Relaxed structures: P63/mmc MnTe(11-20) on F-43m BeS(100)

1 cell of MnTe(11-20) on 4 of BeS(100), with [1-100] along [01-1]; the film is strained by +4.7% and −3.4% in the plane and −0.1% along its normal. The learned potential PET-MAD placed the film on the substrate, for up to three pairs of terminations. DFT then relaxed up to 6 Å on each side of the interface, with the rest of the substrate held and the rest of the film rigid, and the same atoms of each slab alone.

The interface (32 Be, 22 Mn, 32 S and 22 Te atoms), relaxed in r2SCAN+rVV10:
108
Lattice="0 6.8798 0 -6.8798 0 0 0 0 56" pbc="T T F"
S -3.443 1.724 6.923
S -0.003 5.164 6.923
Be -4.734 1.718 8.347
Be -2.154 1.718 8.348
Be -5.594 5.158 8.348
Be -1.294 5.158 8.347
S -5.16 3.438 9.439
S -1.725 3.438 9.441
S -5.164 6.878 9.441
S -1.72 6.878 9.439
Be -0.003 0.022 10.666
Be -0.002 3.415 10.662
Be -3.442 3.462 10.666
Be -3.442 6.855 10.662
S -3.44 1.717 11.859
S 0 1.721 11.882
S -3.44 5.16 11.882
S 0 5.157 11.859
Be -5.16 1.72 13.079
Be -1.72 1.72 13.079
Be -5.16 5.16 13.079
Be -1.72 5.16 13.079
S -5.16 0 14.295
S -1.72 0 14.295
S -5.16 3.44 14.295
S -1.72 3.44 14.295
Be -3.44 0 15.511
Be 0 0 15.511
Be -3.44 3.44 15.511
Be 0 3.44 15.511
S -3.44 1.72 16.727
S 0 1.72 16.727
S -3.44 5.16 16.727
S 0 5.16 16.727
Be -5.16 1.72 17.944
Be -1.72 1.72 17.944
Be -5.16 5.16 17.944
Be -1.72 5.16 17.944
S -5.16 0 19.16
S -1.72 0 19.16
S -5.16 3.44 19.16
S -1.72 3.44 19.16
Be -3.44 0 20.376
Be 0 0 20.376
Be -3.44 3.44 20.376
Be 0 3.44 20.376
S -3.44 1.691 21.591
S 0 1.683 21.596
S -3.439 5.197 21.596
S 0 5.189 21.591
Be -5.152 1.625 22.812
Be -1.727 1.625 22.812
Be -5.167 5.256 22.812
Be -1.712 5.257 22.813
S -5.16 3.441 23.867
S -1.72 3.441 23.867
S -5.159 0.001 24.194
S -1.718 0.002 24.195
Be 0 3.281 24.93
Be -3.44 3.602 24.93
Be -6.878 0.237 25.518
Be -3.439 6.646 25.517
S -6.879 2.119 26.449
S -3.439 4.765 26.448
Te -3.438 1.168 27.596
Te -6.878 5.716 27.597
Mn -5.159 3.441 27.862
Mn -1.719 3.443 27.862
Mn -5.159 0.004 29.71
Mn -1.719 0.003 29.711
Te 0 2.307 29.919
Te -3.439 4.579 29.919
Te -3.439 1.135 31.865
Te 0.001 5.752 31.865
Mn -5.159 3.444 31.954
Mn -1.72 3.444 31.954
Mn -5.158 0.004 33.965
Mn -1.719 0.004 33.965
Te 0 2.309 33.965
Te -3.44 4.578 33.965
Te -3.44 1.138 36.019
Mn -5.158 3.444 36.019
Mn -1.719 3.444 36.019
Te 0 5.749 36.018
Mn -5.158 0.004 38.072
Mn -1.719 0.004 38.072
Te 0 2.309 38.072
Te -3.44 4.578 38.073
Te -3.44 1.138 40.126
Mn -5.158 3.444 40.126
Mn -1.719 3.444 40.126
Te 0 5.749 40.126
Mn -5.158 0.004 42.18
Mn -1.719 0.004 42.18
Te 0 2.309 42.179
Te -3.44 4.578 42.18
Mn -5.161 3.445 44.209
Mn -1.72 3.445 44.207
Te -3.438 1.151 44.391
Te -6.879 5.736 44.387
Te 0 2.203 46.345
Te -3.437 4.69 46.347
Mn -5.165 0.003 46.79
Mn -1.728 0.012 46.796
Mn -5.162 3.446 48.178
Mn -1.719 3.447 48.183
Te -3.439 1.353 48.932
Te 0 5.543 48.928

The strained slab of P63/mmc MnTe(11-20) alone (22 Mn and 22 Te atoms), relaxed in r2SCAN+rVV10:
44
Lattice="0 6.8798 0 -6.8798 0 0 0 0 35.84" pbc="T T F"
Te -3.46 1.637 7.149
Te -6.875 5.599 7.416
Mn -5.165 3.559 8.044
Mn -1.724 3.498 8.123
Mn -4.869 0.253 9.086
Mn -1.344 6.655 9.656
Te -6.846 2.202 9.827
Te -3.455 4.795 9.848
Te -3.435 1.186 11.782
Te -0.013 5.682 11.913
Mn -5.153 3.433 11.95
Mn -1.741 3.416 11.987
Mn -5.158 0.004 13.976
Mn -1.719 0.004 13.976
Te 0 2.31 13.975
Te -3.439 4.578 13.976
Te -3.439 1.139 16.03
Mn -5.158 3.444 16.029
Mn -1.719 3.444 16.029
Te 0 5.75 16.029
Mn -5.158 0.004 18.083
Mn -1.719 0.004 18.083
Te 0 2.31 18.083
Te -3.439 4.578 18.083
Te -3.439 1.139 20.137
Mn -5.158 3.444 20.137
Mn -1.719 3.444 20.137
Te 0 5.75 20.136
Mn -5.158 0.004 22.191
Mn -1.719 0.004 22.19
Te 0 2.31 22.19
Te -3.439 4.578 22.191
Mn -5.161 3.445 24.22
Mn -1.72 3.446 24.218
Te -3.438 1.152 24.401
Te -6.879 5.736 24.397
Te 0 2.204 26.356
Te -3.437 4.69 26.358
Mn -5.165 0.003 26.801
Mn -1.728 0.013 26.806
Mn -5.162 3.446 28.189
Mn -1.719 3.447 28.193
Te -3.439 1.354 28.943
Te 0 5.543 28.939

The interface (32 Be, 22 Mn, 32 S and 22 Te atoms), relaxed in r2SCAN+rVV10:
108
Lattice="0 6.8798 0 -6.8798 0 0 0 0 56" pbc="T T F"
Be 0 0.002 7.358
Be -3.439 3.442 7.358
S -3.439 1.583 7.523
S -0.003 1.859 7.522
S 0 5.022 7.523
S -3.442 5.299 7.522
Be -5.161 1.719 8.774
Be -1.719 1.717 8.775
Be -5.159 5.156 8.775
Be -1.721 5.159 8.774
S -5.154 3.439 10
S -1.726 3.438 9.999
S -5.165 6.878 9.999
S -1.714 6.878 10
Be -3.439 0 11.209
Be 0 0 11.217
Be -3.44 3.44 11.217
Be 0 3.44 11.209
S -3.44 1.72 12.412
S 0 1.72 12.412
S -3.44 5.16 12.412
S 0 5.16 12.412
Be -5.16 1.72 13.628
Be -1.72 1.72 13.628
Be -5.16 5.16 13.628
Be -1.72 5.16 13.628
S -5.16 0 14.845
S -1.72 0 14.845
S -5.16 3.44 14.845
S -1.72 3.44 14.845
Be -3.44 0 16.061
Be 0 0 16.061
Be -3.44 3.44 16.061
Be 0 3.44 16.061
S -3.44 1.72 17.277
S 0 1.72 17.277
S -3.44 5.16 17.277
S 0 5.16 17.277
Be -5.16 1.72 18.493
Be -1.72 1.72 18.493
Be -5.16 5.16 18.493
Be -1.72 5.16 18.493
S -5.16 0 19.709
S -1.72 0 19.709
S -5.16 3.44 19.709
S -1.72 3.44 19.709
Be -3.417 0.006 20.924
Be -3.422 3.437 20.928
Be -0.022 3.445 20.924
Be -0.017 6.876 20.928
S -3.398 1.717 22.149
S -0.043 1.725 22.136
S -3.396 5.165 22.137
S -0.04 5.156 22.149
Be -5.183 1.714 23.289
Be -5.136 5.154 23.289
Be -1.7 1.741 23.44
Be -1.738 5.181 23.441
S -4.932 3.418 24.452
S -5.385 6.858 24.454
S -1.809 0.008 24.77
S -1.628 3.448 24.769
Be -3.707 0.351 25.293
Be -6.609 3.789 25.293
Mn -1.834 3.31 27.341
Mn -1.596 6.75 27.34
Te -3.912 1.486 27.423
Te -6.399 4.925 27.421
Te -0.533 1.513 29.387
Mn -5.204 3.269 29.429
Te -2.897 4.953 29.387
Mn -5.107 6.708 29.427
Te -4.006 1.543 31.485
Mn -1.725 3.262 31.468
Te -6.304 4.983 31.486
Mn -1.707 6.7 31.468
Te -0.581 1.545 33.526
Mn -5.155 3.264 33.526
Te -2.849 4.985 33.526
Mn -5.155 6.704 33.526
Te -4.021 1.545 35.579
Mn -1.715 3.264 35.58
Te -6.289 4.985 35.58
Mn -1.715 6.704 35.58
Te -0.581 1.545 37.633
Mn -5.155 3.264 37.633
Te -2.849 4.985 37.634
Mn -5.155 6.704 37.634
Te -4.021 1.545 39.687
Mn -1.715 3.264 39.687
Te -6.289 4.985 39.688
Mn -1.715 6.704 39.687
Te -0.581 1.545 41.74
Mn -5.155 3.264 41.741
Te -2.849 4.985 41.741
Mn -5.155 6.704 41.741
Mn -1.717 3.266 43.768
Mn -1.716 6.706 43.771
Te -4.007 1.544 43.948
Te -6.302 4.984 43.952
Te -0.475 1.546 45.906
Te -2.961 4.983 45.908
Mn -5.164 3.273 46.357
Mn -5.154 6.71 46.351
Mn -1.718 3.265 47.744
Mn -1.718 6.707 47.739
Te -3.814 1.546 48.489
Te -6.504 4.985 48.493
